Relaxed structures: Sc3Hf on amorphous HfO2

The learned potential PET-MAD made the oxide and the electrode by melting and quenching. DFT then relaxed the atoms toward forces of 0.1 eV/Å.

A periodic stack of oxide and electrode (Hf55O84Sc37), relaxed in r2SCAN:
176
Lattice="10.5 0 0 0 10.5 0 0 0 25.2163" pbc="T T T"
O 7.038 0.799 0.038
O 9.749 0.548 0.134
O 6.492 4.888 0.16
O 8.74 3.526 0.461
Hf 5.311 10.358 0.697
Hf 6.703 2.879 0.826
O 4.825 1.977 0.923
O 1.558 8.072 0.884
Hf 0.745 9.95 0.951
O 9.865 5.766 1.061
Hf 5.953 6.858 1.1
O 4.278 8.553 1.075
Hf 0.34 3.933 1.218
O 4.054 6.026 1.223
O 6.797 8.861 1.195
O 9.495 8.661 1.429
O 2.442 0.487 1.599
O 2.3 3.037 1.59
Hf 0.458 6.987 2.216
O 5.648 4.141 2.411
Hf 3.602 4.462 2.376
O 7.435 6.282 2.373
O 1.467 5.237 2.47
O 10.441 2.539 2.576
O 5.075 0.148 2.693
O 7.5 2.478 2.75
O 0.325 0.049 2.999
Hf 7.878 8.493 2.958
O 8.04 10.41 3.009
Hf 1.832 1.645 3.204
Hf 3.973 9.008 3.277
O 5.638 7.881 3.445
O 1.999 7.901 3.557
Hf 9.057 1.409 3.733
Hf 7.256 4.491 3.659
O 3.584 2.687 3.828
O 9.757 7.844 3.759
O 3.67 5.396 4.094
Hf 5.43 1.443 4.221
O 2.542 10.431 4.333
Hf 0.774 9.314 4.699
O 8.708 3.282 4.898
O 0.736 2.128 4.969
O 6.004 3.466 5.009
O 7.235 5.934 5.066
O 7.606 8.433 5.061
O 7.169 1.067 5.287
Hf 2.548 6.626 5.312
O 3.852 8.217 5.315
O 9.643 10.461 5.352
Hf 9.058 6.868 5.534
Hf 4.087 3.888 5.645
Hf 0.012 3.983 5.687
Hf 5.817 7.46 5.708
O 0.71 7.456 5.789
O 1.973 4.737 5.962
O 4.344 1.709 6.073
Hf 3.755 10.209 6.183
O 4.551 5.838 6.37
Hf 7.891 10 6.501
Sc 7.383 2.725 6.562
O 1.462 9.827 6.64
O 5.727 9.456 6.695
Sc 0.293 1.141 6.773
O 9.456 5.341 6.79
O 9.079 8.206 7.139
O 6.663 6.972 7.515
Sc 0.579 8.02 7.791
Sc 2.251 4.857 8.062
Hf 3.799 2.211 8.196
Sc 5.43 5.55 8.314
Sc 9.146 4.714 8.674
Sc 5.674 10.102 8.729
Sc 7.909 7.885 8.848
Sc 2.027 10.43 8.831
Hf 0.768 2.706 9.356
Sc 8.735 0.661 9.502
Sc 6.372 2.745 9.771
Sc 3.186 7.864 9.818
Hf 0.814 5.599 10.612
Sc 0.288 8.799 10.783
Hf 4.076 0.685 10.882
Sc 3.329 3.6 10.854
Sc 5.905 8.612 11.526
Hf 9.158 3.313 11.559
Sc 8.329 6.318 11.631
Sc 1.131 1.091 12.073
Hf 6.876 1.059 12.294
Sc 3.754 6.228 12.351
Hf 6.321 4.013 12.665
Hf 2.986 9.208 12.789
Hf 8.718 9.166 13.085
Sc 1.264 3.999 13.273
Sc 0.763 7.033 13.358
Sc 3.983 1.84 13.575
Hf 9.447 1.883 14.129
Hf 8.902 4.788 14.191
Sc 6.465 6.777 14.223
Sc 5.77 9.675 14.378
Sc 4.002 4.598 15.073
Hf 3.414 7.498 15.126
Sc 0.748 9.732 15.08
Sc 6.527 2.147 15.165
Sc 1.587 2.236 15.709
Sc 9.258 7.454 15.66
Hf 8.414 10.305 15.776
Sc 1.104 5.372 16.252
Sc 3.58 10.416 16.397
Sc 6.891 4.662 16.586
Sc 6.63 8.121 17.237
Sc 9.24 2.315 17.578
Sc 4.312 2.789 17.7
Sc 6.693 0.684 17.938
Sc 4.191 6.078 17.943
O 8.246 4.103 18.049
O 0.358 5.896 18.084
O 3.727 0.486 18.274
Sc 9.736 9.622 18.273
Hf 1.766 1.432 18.716
O 8.36 7.768 18.746
Hf 8.947 5.806 18.829
O 5.941 9.327 18.867
O 10.335 1.033 19.111
O 2.962 3.184 19.27
O 5.402 1.93 19.45
Hf 1.513 4.751 19.429
Hf 6.826 3.414 19.536
O 3.051 6.192 19.669
Hf 4.678 0.055 20.045
O 10.168 4.966 20.343
O 7.678 5.125 20.326
Hf 7.336 8.658 20.311
O 9.282 9.591 20.404
O 2.706 0.961 20.541
Hf 8.893 1.159 20.693
O 6.886 0.047 20.964
O 3.543 9.16 21.029
Hf 3.498 2.766 21.229
O 5.792 7.684 21.291
O 2.011 4.198 21.411
O 1.106 7.405 21.411
O 7.494 2.61 21.451
Hf 3.059 7.259 21.453
O 5.019 3.982 21.651
Hf 8.876 4.271 21.772
O 10.035 2.525 21.895
O 8.393 7.729 21.876
O 4.722 1.012 21.952
Hf 10.234 8.652 22.052
O 0.771 10.416 22.13
Hf 2.86 10.42 22.628
O 8.645 0.613 22.904
O 2.42 2.05 22.928
Hf 6.595 1.013 22.969
O 7.337 5.323 22.98
O 3.257 5.906 22.98
Hf 6.721 7.456 23.036
Hf 1.714 4.421 23.429
O 9.993 4.943 23.369
O 2.831 8.467 23.363
Hf 0.034 1.273 23.522
Hf 5.272 4.589 23.524
O 6.659 9.412 23.649
O 6.245 2.809 23.907
O 9.937 8.783 23.974
O 4.179 0.336 24.305
O 5.192 6.779 24.251
O 3.599 3.746 24.363
O 1.634 0.284 24.477
O 0.869 2.921 24.686
Hf 8.512 5.35 24.802
Hf 3.055 7.132 24.887
O 7.775 7.251 24.862
O 1.677 5.636 24.98
Hf 8.363 9.49 25.041
Hf 2.995 1.889 25.114

A periodic stack of oxide and electrode (Hf55O84Sc37), relaxed in r2SCAN:
176
Lattice="10.5 0 0 0 10.5 0 0 0 25.583" pbc="T T T"
O 3.036 4.671 0.1
O 9.508 7.674 0.233
O 5.535 3.921 0.279
Hf 0.888 4.222 0.259
O 4.684 9.416 0.335
O 7.417 9.24 0.447
O 6.848 6.055 0.505
O 9.644 0.235 0.566
Hf 1.243 0.633 0.695
Hf 1.002 7.488 0.825
Hf 4.707 5.843 0.867
O 3.108 7.388 0.907
Hf 7.876 4.247 1.058
Hf 3.887 2.875 1.226
O 5.505 1.291 1.294
Hf 7.634 7.53 1.565
O 1.848 3.111 1.832
O 9.672 3.365 1.833
O 0.636 5.738 1.878
O 2.478 10.166 2.114
Hf 9.011 1.296 2.276
Hf 3.982 8.813 2.277
O 4.312 4.62 2.406
O 5.507 7.296 2.409
O 7.36 2.635 2.524
O 0.322 8.331 2.597
O 0.504 0.953 2.661
O 7.285 5.208 3.008
O 7.723 0.015 3.065
O 4.016 2.148 3.165
Hf 9.921 6.542 3.338
Hf 5.926 1.23 3.384
Hf 0.639 3.317 3.549
O 4.835 9.975 3.641
O 8.111 7.712 3.668
O 2.775 8.073 3.747
Hf 1.269 9.757 3.795
O 9.339 2.166 4.155
O 9.767 4.728 4.237
Hf 7.899 3.716 4.329
Hf 3.986 3.854 4.275
O 2.101 4.687 4.277
Hf 6.347 6.556 4.354
O 5.968 2.893 4.743
O 10.058 10.109 4.897
O 4.54 5.748 4.962
O 0.518 7.14 5.054
Hf 8.098 9.497 5.092
O 6.496 0.327 5.227
O 1.156 2.289 5.229
Hf 2.477 6.568 5.204
O 2.538 10.287 5.384
O 6.13 8.214 5.496
O 7.127 5.273 5.723
Hf 4.613 9.633 5.734
O 8.298 2.925 6.198
O 3.669 3.411 6.237
Hf 9.927 1.55 6.261
O 3.437 8.032 6.339
O 8.528 8.046 6.418
Hf 2.664 1.696 6.61
O 4.575 0.932 6.719
O 8.379 0.318 6.856
Hf 6.595 1.7 6.863
Sc 5.13 4.653 7.044
Sc 10.118 7.009 6.969
O 0.906 0.562 7.287
Sc 1.772 9.191 7.262
Sc 8.131 4.456 7.508
Sc 6.933 7.726 7.7
Sc 3.664 7.15 8.197
Hf 4.726 0.402 8.971
Hf 8.075 0.258 9.06
Hf 1.321 0.903 9.35
Sc 3.196 3.405 9.478
Sc 0.965 5.808 9.539
Sc 9.75 3.094 9.631
Sc 6.536 2.885 9.712
Sc 5.29 5.747 10.085
Hf 8.221 6.089 10.127
Sc 10.113 8.583 10.07
Hf 2.998 8.864 10.346
Hf 6.263 8.587 10.58
Hf 9.781 0.88 11.688
Sc 3.32 0.957 11.751
Sc 6.556 0.716 12.049
Hf 1.13 3.525 12.033
Hf 2.736 6.311 12.014
Hf 8.373 3.667 12.261
Hf 10.154 6.16 12.31
Sc 4.869 3.509 12.421
Hf 1.208 9.031 12.582
Sc 6.512 6.281 12.98
Sc 8.545 8.774 12.958
Sc 4.228 8.808 13.355
Sc 1.513 1.317 14.147
Sc 8.525 1.341 14.409
Sc 2.978 4.323 14.635
Hf 1.253 6.95 14.558
Sc 10.242 3.992 14.866
Sc 4.695 1.39 14.983
Sc 6.556 3.853 15.266
Sc 10.405 9.537 15.345
Sc 8.541 6.556 15.547
Sc 6.625 9.423 15.476
Sc 5.237 6.636 16.088
Sc 2.777 9.102 16.565
Sc 0.764 1.41 16.969
Sc 0.584 6.93 17.294
Sc 7.895 1.423 17.456
Sc 8.784 8.853 17.636
Sc 3.752 3.995 17.764
O 9.005 6.492 17.792
Sc 7.377 5.106 18.123
O 2.197 8.015 18.395
O 1.765 0.62 18.518
Sc 0.042 4.26 18.505
Sc 6.074 8.8 18.801
O 3.98 2.527 19.212
O 3.605 5.38 19.248
Hf 0.819 9.394 19.194
O 7.699 1.792 19.518
O 8.862 4.774 19.706
O 7.971 8.482 19.724
Hf 1.922 6.454 19.784
O 1.029 3.155 19.878
O 6.264 4.27 19.929
Hf 9.377 6.881 19.987
Hf 2.429 1.616 20.132
Hf 5.198 6.088 20.146
Hf 8.368 10.451 20.126
Hf 5.777 2.141 20.198
O 4.72 8.128 20.279
O 6.015 10.473 20.379
O 2.459 9.975 20.738
O 0.655 7.872 20.779
O 10.271 10.289 20.86
O 7.08 6.393 21.284
O 4.15 1.384 21.476
Hf 7.802 4.417 21.47
Hf 4.4 9.738 21.491
O 1.999 5.345 21.589
Hf 0.623 3.871 21.802
O 1.677 2.034 22.024
O 6.597 2.789 21.987
O 9.63 5.556 22.084
O 4.579 5.975 22.077
Hf 1.018 9.36 22.339
O 9.301 2.998 22.408
O 2.47 7.659 23.038
Hf 6.146 6.878 23.103
O 5.205 8.809 23.133
O 2.946 10.232 23.249
O 10.233 8.167 23.306
Hf 3.161 1.896 23.402
O 4.121 3.7 23.364
O 7.079 4.981 23.428
Hf 2.906 5.541 23.41
O 10.401 0.168 23.583
O 1.485 3.958 23.691
O 7.864 7.65 23.808
Hf 6.03 3.259 23.925
O 7.799 0.32 23.974
O 5.169 1.389 24.04
Hf 9.286 1.827 24.04
Hf 9.483 6.352 23.964
O 4.549 6.643 24.508
Hf 3.459 8.601 24.478
Hf 9.044 9.323 24.597
O 1.014 6.192 24.781
O 7.698 2.639 25.152
O 9.375 4.775 25.249
O 0.311 2.3 25.266
Hf 6.137 0.19 25.359
O 2.866 1.632 25.433
O 1.565 9.265 25.393

A periodic stack of oxide and electrode (Hf55O84Sc37), relaxed in r2SCAN:
176
Lattice="10.5 0 0 0 10.5 0 0 0 25.5136" pbc="T T T"
Hf 8.214 4.772 0.011
Hf 1.074 1.575 0.177
Hf 5.713 7.144 0.186
Hf 8.572 9.787 0.182
Hf 6.01 1.713 0.389
O 9.516 7.925 0.484
O 0.796 5.281 0.69
O 6.941 8.634 1.071
O 2.343 0.344 1.242
O 4.788 3.036 1.179
O 4.144 8.144 1.152
O 2.195 3.191 1.255
O 6.758 5.684 1.304
O 7.503 0.805 1.496
O 4.958 0.171 1.564
O 3.296 5.604 1.616
O 1.341 7.695 1.72
O 10.349 2.107 1.756
O 8.904 4.388 1.869
O 9.386 9.85 2.21
Hf 0.477 4.095 2.312
Hf 3.785 3.899 2.62
Hf 3.076 7.375 2.641
Hf 10.006 7.965 2.552
Hf 6.325 9.626 2.721
Hf 3.374 0.55 2.994
Hf 8.916 1.311 3.06
Hf 7.331 4.971 3.153
O 8.469 6.811 3.253
O 7.278 2.808 3.495
O 5.293 4.973 3.467
O 5.36 8.057 3.626
O 0.307 5.757 3.712
O 2.855 9.207 3.708
O 1.994 3.855 3.753
O 4.197 2.352 3.934
O 7.475 0.121 4.122
O 5.024 0.066 4.162
O 1.984 1.115 4.266
O 0.053 8.416 4.418
O 3.193 6.479 4.503
O 9.88 0.571 4.815
Hf 6.104 1.822 4.976
O 7.132 5.793 5.188
Hf 9.191 6.459 5.177
Hf 1.643 5.302 5.263
Hf 4.559 8.869 5.337
Hf 1.196 9.894 5.266
Hf 5.02 5.48 5.426
O 9.2 4.387 5.465
Hf 2.884 2.362 5.759
O 5.897 3.659 5.837
Hf 10.06 2.445 5.879
O 3.432 4.367 5.945
O 7.817 1.849 6.212
Hf 8.46 10.157 6.155
O 0.401 6.448 6.381
O 8.504 8.05 6.368
O 2.811 9.056 6.36
O 6.201 9.609 6.397
O 4.513 1.421 6.464
O 1.144 3.636 6.472
O 4.935 7.218 6.538
O 1.421 1.125 6.561
Sc 7.637 4.14 6.744
Sc 6.692 7.796 7.598
Sc 10.188 7.816 7.747
Sc 5.577 0.332 8.041
Sc 0.58 0.356 8.208
Sc 3.228 8.089 8.237
Hf 8.582 1.809 8.401
Sc 0.296 3.909 8.559
Hf 8.366 9.885 9.748
Sc 7.579 3.774 10.302
Hf 5.549 8.789 10.264
Sc 3.041 0.091 10.453
Sc 8.279 6.987 10.528
Sc 0.567 8.603 10.537
Hf 2.008 5.954 10.692
Sc 5.019 5.815 10.824
Hf 10.498 1.499 10.894
Sc 2.842 3.03 11.137
Hf 6.314 0.914 11.305
Sc 10.292 4.362 11.872
Hf 3.158 8.095 12.182
Hf 8.503 9.53 12.686
Sc 5.477 3.316 12.958
Hf 8.621 2.043 13.061
Sc 7.691 5.348 13.087
Sc 0.29 7.11 13.233
Sc 5.821 7.95 13.246
Sc 1.008 10.087 13.312
Sc 3.913 0.558 13.386
Sc 2.914 5.18 13.606
Hf 1.276 2.442 14.056
Sc 6.669 0.214 14.821
Sc 8.119 7.706 15.053
Sc 10.136 4.894 15.15
Sc 3.233 7.964 15.168
Hf 5.551 5.576 15.413
Hf 9.706 0.525 15.702
Hf 4.186 2.743 15.715
Sc 7.502 3.113 15.725
Sc 2.344 0.345 16.145
Sc 0.352 8.063 16.399
Sc 2.885 5.073 16.889
Sc 5.427 7.847 17.348
Sc 0.439 2.819 17.448
Sc 8.022 6.168 17.619
Sc 5.43 0.682 17.72
Sc 8.044 9.521 17.816
Sc 5.783 4.219 18.411
O 0.633 8.161 18.488
Sc 8.289 2.033 18.598
Sc 2.605 7.662 18.648
O 7.1 7.873 18.677
Hf 0.369 10.257 18.701
Hf 3.296 2.377 18.833
O 3.473 4.501 18.936
O 1.347 1.697 19.117
O 9.31 6.17 19.219
O 7.067 0.461 19.305
O 9.803 3.326 19.345
O 4.342 0.609 19.539
O 4.543 7.855 19.452
O 7.106 3.252 19.873
O 1.857 6.521 20.273
Hf 10.45 7.388 20.336
Hf 8.543 4.71 20.372
Hf 6.349 7.185 20.387
Hf 5.79 1.852 20.673
Hf 3.959 9.47 20.732
Hf 2.983 4.933 20.84
Hf 8.688 10.184 20.826
Hf 0.209 2.116 20.872
O 0.159 9.376 20.943
O 3.941 2.895 20.991
O 8.372 8.089 21.123
O 1.442 3.86 21.618
O 4.639 5.713 21.649
O 5.718 8.748 21.631
O 1.744 1.123 21.787
O 7.259 5.813 21.79
O 9.927 5.894 21.752
O 7.186 0.718 21.888
O 9.295 3.372 21.931
O 4.6 0.582 22.086
O 2.61 9.025 22.05
O 9.687 0.867 22.301
O 6.444 3.099 22.428
Hf 3.229 1.921 22.869
Hf 1.033 9.799 22.921
Hf 8.515 7.144 23.001
Hf 8.121 2.199 23.219
Hf 0.199 4.432 23.23
Hf 5.633 4.864 23.178
O 10.371 8.113 23.345
Hf 6.08 10.011 23.273
O 3.976 3.651 23.672
O 1.722 5.722 23.88
O 7.767 8.847 23.852
O 2.307 0.561 24.181
O 1.542 3.042 24.24
O 9.535 5.84 24.311
O 7.012 6.163 24.277
O 5.057 8.685 24.4
O 7.388 0.731 24.506
O 4.8 0.824 24.54
O 9.399 3.299 24.479
O 2.005 8.635 24.702
O 4.524 5.766 24.776
O 6.895 3.366 24.927
O 10.239 0.217 25.004
Hf 0.693 7.171 25.108
Hf 2.806 4.604 25.196
Hf 3.54 9.748 25.366
